Relaxed structures: amorphous Zr47La30Y15Ba8 oxide

A learned potential made each cell by melting and quenching, and DFT then relaxed it at 0 K.

A cell of the glass, with its volume free (Ba3La11O61Y5Zr17), relaxed in r2SCAN+rVV10:
97
Lattice="11.2278 0 0 0 11.2278 0 0 0 11.2278" pbc="T T T"
Zr 5.155 3.223 0.055
O 2.825 11.066 0.133
Zr 1.938 9.159 0.329
Zr 9.503 10.471 0.54
O 7.675 0.234 0.649
Y 1.555 1.815 0.883
Zr 4.957 10.764 0.863
O 0.399 3.651 1.02
O 8.818 8.559 1.012
O 10.979 0.533 1.115
O 5.053 5.085 1.074
O 2.271 7.208 1.107
O 3.46 2.865 1.165
Zr 4.566 7.01 1.246
O 6.805 3.027 1.275
Ba 10.658 6.815 1.396
O 3.884 9.123 1.371
O 9.181 4.703 1.557
O 6.563 7.402 1.692
O 1.028 9.386 2.294
O 4.864 0.769 2.491
O 6.2 9.917 2.543
La 7.194 5.184 2.563
O 9.304 10.321 2.671
La 7.354 1.342 2.833
Y 10.459 3.437 2.927
Zr 7.943 8.742 2.901
Zr 0.03 0.005 3.112
O 1.488 1.395 3.093
O 4.002 6.977 3.257
O 9.032 7.181 3.381
Zr 2.303 8.059 3.376
La 3.706 2.632 3.58
O 9.819 1.465 3.712
O 0.752 6.719 3.692
O 6.003 3.11 4.205
Zr 4.999 10.471 4.177
O 8.728 4.054 4.292
O 3.074 9.635 4.369
O 0.429 3.909 4.605
O 6.64 5.931 4.738
O 6.696 0.259 4.767
O 0.006 10.459 4.985
O 3.914 0.777 5.085
O 8.417 9.236 5.052
O 3.2 4.484 5.214
Zr 1.427 5.462 5.309
La 10.436 8.062 5.253
La 4.667 6.693 5.532
O 5.639 8.93 5.544
Zr 7.123 4.157 5.601
O 2.312 7.344 5.562
La 9.137 0.363 5.838
La 1.974 10.971 6.264
La 10.143 3.703 6.423
O 10.856 6.087 6.446
O 8.114 2.432 6.499
Ba 5.658 1.382 6.774
Zr 7.299 8.93 6.766
O 0.141 1.794 6.897
O 5.452 4.337 6.891
O 8.145 5.257 7.199
O 0.678 8.993 7.187
O 1.746 5.113 7.449
O 7.296 10.732 7.44
Y 3.394 3.815 7.483
O 9.22 8.176 7.533
O 3.16 1.69 7.639
O 4.046 7.02 7.86
Y 1.807 7.294 7.871
O 10.005 11.053 7.971
O 3.997 10.403 8.231
Zr 9.62 6.188 8.351
O 6.5 7.948 8.355
Zr 11.192 1.359 8.82
La 6.145 5.423 8.845
Zr 10.647 9.331 8.798
O 1.266 11.007 8.838
O 10.33 4.297 8.873
Zr 4.579 8.594 9.067
O 11.194 7.195 9.232
Zr 3.116 0.66 9.368
La 7.373 0.534 9.611
O 4.144 4.133 9.603
O 6.807 3.3 9.811
O 2.634 8.408 9.769
O 1.607 2.154 9.884
O 8.75 9.741 9.927
O 8.31 6.154 9.968
O 9.562 1.487 10.052
O 4.937 1.16 10.503
Ba 1.759 4.898 10.515
O 5.182 7.185 10.509
O 5.814 9.788 10.455
La 8.92 3.68 10.748
Y 7.347 8.092 10.694
O 0.012 9.461 10.832

A cell of the glass, with its volume free (Ba3La10O61Y6Zr17), relaxed in r2SCAN+rVV10:
97
Lattice="11.3677 0 0 0 11.3677 0 0 0 11.3677" pbc="T T T"
Zr 7.311 2.417 0.175
O 0.286 2.944 0.312
O 2.528 7.067 0.399
O 9.166 1.584 0.478
O 3.846 1.751 0.494
O 4.229 10.308 0.609
O 0.296 9.304 0.687
La 7.178 5.762 0.94
O 6.363 0.814 1.023
La 0.077 0.355 1.163
Zr 4.266 3.627 1.224
O 4.683 5.772 1.441
O 6.605 3.488 1.812
O 9.45 8.498 1.852
O 0.731 6.34 2.145
Ba 7.08 9.885 2.172
Zr 2.771 6.438 2.275
O 2.674 4.431 2.503
O 8.976 5.4 2.471
La 3.816 0.164 2.554
O 6.937 7.352 2.609
Y 0.275 8.732 2.803
O 1.747 10.42 2.828
O 1.426 1.695 2.971
O 4.377 2.59 3.081
Ba 10.29 3.287 3.081
Zr 8.803 7.116 3.396
Zr 6.463 2.314 3.459
O 10.619 10.929 3.483
O 5.888 0.448 3.74
O 2.447 7.612 3.913
O 8.372 1.754 4.031
Zr 2.584 3.21 4.159
O 4.44 9.684 4.342
O 10.486 7.786 4.439
Zr 1.056 0.237 4.47
O 7.96 9.889 4.645
O 0.769 3.827 4.723
Ba 5.624 6.234 4.734
O 6.514 3.705 4.876
Zr 9.252 0.028 5.077
La 0.684 6.166 5.097
O 2.734 1.405 5.242
O 7.979 6.771 5.169
O 3.31 4.769 5.351
O 11.008 1.092 5.635
Zr 3.184 8.913 5.708
Y 5.943 10.841 5.686
O 1.506 10.125 5.789
O 9.556 3.807 6.016
Zr 7.824 2.965 6.219
O 7.992 0.954 6.501
Y 8.667 8.34 6.479
O 4.755 7.883 6.625
O 2.111 7.263 6.673
O 5.405 1.688 6.796
O 9.732 10.283 6.788
O 4.046 10.485 6.947
La 0.082 3.006 7.062
Zr 3.523 1.067 7.175
O 0.971 5.129 7.162
O 6.996 9.749 7.247
Zr 3.088 5.219 7.358
O 10.276 7.086 7.48
O 1.598 1.205 7.944
O 3.227 3.257 7.894
O 7.412 3.857 7.942
O 7.332 7.306 8.118
La 0.198 10.779 8.118
Zr 0.732 7.032 8.349
Zr 5.74 8.471 8.31
O 4.815 5.361 8.394
Y 5.462 3.194 8.671
La 8.123 11.245 8.698
O 1.319 8.906 8.783
O 10.181 1.539 8.856
La 8.78 5.686 8.855
O 4.119 1.043 9.234
O 2.211 5.927 9.274
O 10.968 4.355 9.404
O 6.736 1.584 9.817
O 4.426 8.05 9.792
O 6.226 10.168 9.752
O 9.667 9.91 9.955
La 2.239 2.18 10.134
O 11.164 7.005 10.283
Zr 10.127 2.822 10.387
Y 4.114 6.006 10.421
O 1.343 0.113 10.711
Zr 5.218 0.205 10.732
O 8.495 4.007 10.795
O 8.403 7.058 10.826
La 2.43 9.221 10.812
O 5.592 3.956 10.864
O 2.846 4.25 11.217
Zr 9.951 8.385 11.173
Y 0.89 5.337 11.266

A cell of the glass, with its volume free (Ba3La11O61Y5Zr17), relaxed in r2SCAN+rVV10:
97
Lattice="11.3375 0 0 0 11.3375 0 0 0 11.3375" pbc="T T T"
Y 8.49 8.171 0.285
La 6.155 5.322 0.4
O 9.707 6.353 0.405
O 3.852 0.484 0.642
O 1.366 2.044 1.029
O 10.707 3.99 0.965
O 3.898 4.866 0.974
O 9.924 9.821 1.044
O 1.633 10.295 0.983
O 9.161 1.316 1.113
O 7.099 9.753 1.322
O 7.468 3.589 1.35
Zr 0.044 5.995 1.523
O 4.178 8.561 1.684
O 1.018 7.747 1.906
Zr 10.9 2.16 2.07
O 7.45 7.054 2.101
Zr 0.189 9.667 2.306
Y 3.462 10.636 2.504
La 3.167 3.218 2.627
O 1.458 5.058 2.649
Zr 6.009 8.54 2.589
O 10.895 0.268 3.029
La 8.487 10.902 2.98
Zr 7.703 3.381 3.284
La 3.002 6.829 3.316
O 10.39 6.174 3.375
O 9.772 3.163 3.507
O 10.097 8.81 3.594
O 3.474 1.124 3.697
O 1.05 2.55 3.667
O 5.7 3.531 3.743
O 7.443 1.486 3.781
O 1.647 9.893 3.817
O 5.23 10.153 3.751
O 5.243 7.077 3.882
Zr 8.64 7.101 3.93
O 7.482 8.837 4.127
O 3.383 4.733 4.544
O 7.815 5.174 4.496
La 0.084 4.402 4.578
La 1.382 0.704 5.027
La 5.401 1.542 5.116
Y 5.636 5.328 5.222
La 0.157 8.159 5.378
O 2.287 7.191 5.469
O 9.146 7.301 5.886
La 5.967 9.257 5.853
O 7.132 11.246 6.143
O 3.233 1.636 6.278
O 5.116 3.627 6.485
O 0.294 2.875 6.585
La 2.727 4.006 6.591
O 0.186 5.897 6.595
O 4.884 7.127 6.67
O 2.517 9.597 6.902
Ba 9.002 4.694 6.987
O 10.823 9.447 7.159
Zr 3.057 7.685 7.336
O 1.237 0.587 7.466
O 6.729 5.464 7.602
O 7.439 2.671 7.663
Zr 7.661 0.757 7.881
O 6.98 8.602 7.858
O 9.672 0.792 8.019
Y 9.114 8.292 7.983
O 5.332 0.581 8.1
Zr 3.394 1.083 8.199
O 2.559 5.73 8.235
Zr 1.046 10.109 8.297
Zr 11.301 2.012 8.449
Zr 5.828 3.75 8.476
Zr 0.515 6.138 8.55
O 3.854 3.071 8.588
Zr 5.885 7.041 8.691
O 1.298 8.046 8.708
O 9.86 6.395 8.935
O 0.101 4.131 8.969
O 4.227 8.169 9.014
O 2.892 10.804 9.475
O 1.85 2.04 9.576
O 5.005 5.337 9.635
O 8.969 9.341 9.832
O 0.311 11.212 9.913
O 7.6 0.627 9.997
O 9.824 2.47 10.085
O 8.076 4.423 10.171
La 2.77 4.248 10.347
O 5.99 2.9 10.395
Ba 5.54 10.35 10.405
Zr 10.042 4.656 10.488
O 6.694 7.372 10.543
Y 9.627 11.212 10.644
O 0.928 5.88 10.802
Zr 7.87 2.481 10.972
Ba 2.561 8.079 11.046
Zr 2.041 0.565 11.121

A cell of the glass, with its volume free (Ba3La12O64Y6Zr17), relaxed in r2SCAN+rVV10:
102
Lattice="11.5528 0 0 0 11.5528 0 0 0 11.5528" pbc="T T T"
Zr 11.012 3.248 0.334
O 5.191 9.22 0.282
La 7.455 8.577 0.406
O 9.531 9.988 0.436
La 5.028 11.52 0.51
O 2.303 10.165 0.738
O 0.481 7.832 0.785
O 3.1 1.536 0.851
Zr 1.895 6.198 1.022
O 3.526 4.979 1.103
O 6.229 6.644 1.283
Zr 1.488 0.476 1.38
O 9.83 4.472 1.447
O 8.93 6.861 1.363
O 7.5 0.175 1.453
O 6.731 3.144 1.62
O 0.323 2.181 1.786
Zr 7.627 5.233 1.839
O 0.025 10.63 1.986
La 4.042 3.117 2.274
O 2.773 7.326 2.607
O 4.962 0.882 2.654
O 0.735 5.53 2.725
Y 1.469 9.099 2.666
Zr 10.437 6.337 2.774
La 9.406 10.592 2.797
Zr 7.03 1.488 2.966
O 7.06 9.025 3.019
O 10.657 8.328 3.067
La 5.069 7.474 3.187
O 2.429 11.18 3.335
O 6.299 5.481 3.633
O 8.841 1.411 3.725
O 8.831 5.407 3.672
Ba 10.753 3.026 4.166
O 5.929 2.741 4.278
Zr 4.345 11.469 4.337
O 3.195 3.636 4.423
O 6.546 11.53 4.561
O 4.693 9.537 4.695
La 1.891 6.171 4.841
O 1.254 8.732 4.821
O 10.661 10.572 4.821
O 10.917 6.393 4.901
Zr 6.849 9.521 5.032
Zr 10.756 8.57 5.132
Zr 7.77 6.331 5.228
O 8.655 8.47 5.182
Zr 5.134 4.31 5.29
O 4.116 6.139 5.266
Y 1.197 11.142 5.377
O 6.216 7.58 5.518
O 0.786 1.699 5.619
O 3.289 0.725 5.758
Zr 2.425 2.697 6.211
O 6.915 4.738 6.22
Ba 7.603 1.8 6.362
O 1.364 4.471 6.5
O 4.416 3.364 6.931
O 9.878 3.226 6.989
O 8.589 6.526 7.075
Y 4.474 7.521 7.123
O 10.785 8.101 7.104
O 6.959 9.884 7.096
La 10.767 5.478 7.196
O 2.312 7.443 7.318
O 0.873 10.377 7.357
O 5.782 0.761 7.689
O 2.4 2.169 8.242
La 8.752 8.77 8.222
Zr 0.841 8.455 8.277
La 7.315 5.317 8.596
O 5.052 6.102 8.634
O 4.631 9.065 8.649
Zr 5.871 10.66 8.748
Y 4.533 2.007 8.846
O 9.82 0.678 8.93
Zr 9.71 2.748 8.931
La 0.832 0.53 8.969
O 7.616 2.99 8.972
O 0.321 6.517 8.984
Ba 2.156 4.828 9.152
O 9.665 4.827 9.268
O 10.617 8.793 9.817
O 1.429 9.67 9.829
O 4.165 11.441 9.827
O 11.546 2.806 9.886
O 8.06 7.305 9.89
O 7.492 10.1 9.875
O 5.127 3.497 10.431
O 6.551 0.99 10.537
Y 3.41 9.141 10.538
La 10.228 6.489 10.747
Y 8.709 0.138 10.822
O 2.926 6.995 10.936
Zr 7.049 2.923 11.019
La 5.006 5.84 11.006
O 0.295 0.212 11.223
O 9.152 2.372 11.183
O 7.394 4.91 11.272
Zr 0.009 9.683 11.439
O 0.625 4.942 11.525

A cell of the glass, with its volume free (Ba3La11O63Y5Zr18), relaxed in r2SCAN+rVV10:
100
Lattice="11.4872 0 0 0 11.4872 0 0 0 11.4872" pbc="T T T"
La 6.635 8.441 0.078
Y 10.71 8.849 0.079
O 1.649 1.855 0.284
O 1.289 7.381 0.274
O 8.644 9.32 0.417
O 5.384 10.749 0.415
O 6.8 2.743 0.461
Zr 6.347 4.876 0.742
O 0.011 11.004 0.688
Ba 8.482 0.482 0.791
O 1.858 4.627 0.962
O 8.505 4.937 0.962
O 6.151 6.719 1.409
Zr 0.482 3.09 1.53
O 2.63 9.588 1.469
O 4.521 3.991 1.65
Zr 4.406 10.526 2.109
O 11.483 8.908 2.162
O 3.582 6.838 2.289
Zr 1.844 7.838 2.281
O 10.826 4.482 2.495
Zr 0.99 10.884 2.451
O 0.144 1.387 2.626
O 5.718 9.093 2.719
O 2.859 0.258 2.824
O 8.779 2.31 2.781
Zr 8.836 4.243 2.841
Zr 3.085 4.945 2.755
O 5.994 0.163 2.852
O 6.85 4.655 2.971
La 6.066 2.393 3.21
O 1.644 3.568 3.315
O 8.798 10.823 3.392
O 1.308 6.203 3.572
La 5.818 6.803 3.866
Zr 7.021 10.185 3.955
O 1.84 8.88 4.131
Ba 10.148 8.457 4.19
O 0.228 10.989 4.391
O 4.305 2.552 4.539
Zr 0.069 4.644 4.498
O 3.937 5.319 4.533
La 9.857 1.148 4.605
La 2.174 1.687 4.638
O 9.501 4.969 4.652
O 7.586 8.326 4.728
O 7.543 2.294 5.289
O 11.478 2.834 5.307
O 4.507 8.179 5.261
O 5.931 10.834 5.501
La 2.562 6.909 5.702
Zr 1.331 9.981 5.862
O 3.055 11.167 5.868
O 6.271 5.363 6.107
Y 4.607 3.898 6.235
O 0.568 5.604 6.243
O 8.56 10.491 6.318
O 11.28 8.808 6.509
Zr 4.534 9.719 6.523
La 8.141 4.335 6.61
O 2.738 2.692 6.845
Zr 7.888 8.551 6.88
La 6.948 0.845 7.041
O 8.672 6.668 6.965
O 0.735 11.444 7.127
O 3.363 5.378 7.291
O 2.696 8.904 7.262
O 9.426 1.671 7.506
O 6.071 8.703 7.561
Y 1.524 4.252 7.84
Y 2.628 0.823 7.872
O 6.159 3.033 7.856
O 4.732 11.34 7.93
La 10.729 7.053 8.012
La 10.205 10.763 8.089
O 9.068 8.826 8.512
Ba 5.365 6.338 8.613
O 10.683 4.582 8.66
O 0.832 1.978 8.987
Zr 10.289 2.558 9.054
O 1.313 6.685 9.093
O 6.793 0.604 9.628
O 8.405 3.427 9.619
La 2.366 8.702 9.791
O 0.252 9.834 9.811
Zr 6.359 2.628 9.929
O 2.182 4.385 9.882
O 2.67 11.18 9.879
O 4.691 9.035 9.985
Zr 4.889 11.179 9.96
O 4.44 1.735 10.121
O 10.25 0.86 10.19
O 5.26 4.379 10.493
O 7.355 6.12 10.459
Zr 0.806 0.446 10.563
Zr 9.12 5.137 10.582
O 10.422 6.697 10.563
Zr 0.839 5.595 10.808
Y 3.382 3.297 11.24
O 10.928 3.926 11.278

A cell of the glass, with its volume free (Ba3La11O61Y5Zr17), relaxed in r2SCAN+rVV10:
97
Lattice="11.1589 0 0 0 11.1589 0 0 0 11.1589" pbc="T T T"
La 4.611 10.857 0.121
O 8.631 7.851 0.172
Zr 9.88 3.632 0.504
Zr 3.687 7.288 0.45
La 2.349 3.484 0.681
O 0.051 10.735 0.698
O 8.085 4.424 0.852
O 5.492 6.331 0.895
O 1.477 7.718 0.975
La 8.815 9.998 1.043
O 9.348 1.819 1.227
O 0.099 4.92 1.329
Zr 1.633 9.674 1.556
O 3.892 8.931 1.682
O 2.894 5.69 1.793
O 4.291 3.062 2.035
La 8.063 6.477 2.079
Ba 6.902 2.016 2.229
O 5.073 0.131 2.524
Zr 1.034 6.527 2.557
O 10.293 7.398 2.624
O 7.258 8.672 2.555
O 1.663 2.553 2.745
O 2.313 11.154 2.714
La 10.885 0.998 2.844
Y 4.864 5.102 2.785
O 6.996 4.59 3.227
Zr 5.439 9.207 3.162
O 0.098 9.804 3.238
O 8.834 10.638 3.447
Zr 3.682 1.525 3.455
O 2.082 7.953 3.729
O 10.28 3.339 4
O 5.043 7.386 3.973
Zr 9.681 8.725 4.111
Zr 1.11 3.569 4.448
O 1.255 5.566 4.434
O 5.365 2.27 4.46
O 8.834 6.269 4.531
Zr 8.378 4.239 4.68
O 4.154 4.919 4.707
O 8.226 1.926 4.852
O 5.901 10.068 4.925
La 1.674 9.928 5.005
O 3.485 0.228 5.131
O 0.699 1.078 5.136
O 2.874 2.764 5.108
Y 3.284 6.768 5.35
Zr 7.738 11.067 5.264
O 8.307 9 5.602
O 10.921 8.563 5.712
Zr 4.956 3.522 5.974
O 6.819 4.46 6.039
Ba 6.656 7.21 6.126
Y 10.014 1.956 6.214
O 0.658 3.422 6.442
La 10.929 6.154 6.443
O 9.429 4.315 6.479
O 9.407 11.075 6.463
Zr 2.085 1.662 6.747
O 4.201 8.808 6.698
Zr 4.711 10.862 6.686
O 6.618 0.428 6.87
O 4.185 1.866 7.091
O 4.154 5.188 7.174
O 2.012 6.902 7.166
Zr 9.764 9.289 7.508
O 2.494 10.92 7.492
O 9.443 7.296 7.832
O 0.377 1.344 8.013
Y 7.933 4.297 8.029
O 9.113 2.355 8.276
O 2.34 3.066 8.392
O 6.11 3.097 8.438
Zr 2.711 5.191 8.502
O 0.634 5.154 8.562
La 2.746 8.759 8.584
Zr 11.083 3.257 8.722
O 8.21 9.755 8.684
O 0.19 9.474 8.768
O 4.909 0.085 8.853
La 7.344 0.825 9.034
O 6.861 5.939 9.046
Zr 4.269 2.189 9.165
O 9.603 4.371 9.79
La 6.957 8.126 9.781
Y 1.001 0.288 9.908
O 2.638 6.669 9.932
O 3.865 4.191 10.077
Ba 10.857 6.964 10.197
O 4.667 8.454 10.202
O 2.945 1.431 10.573
O 0.32 2.57 10.594
La 6.113 4.43 10.637
O 5.748 1.977 10.724
O 2.363 9.935 10.789
O 7 10.494 11.072
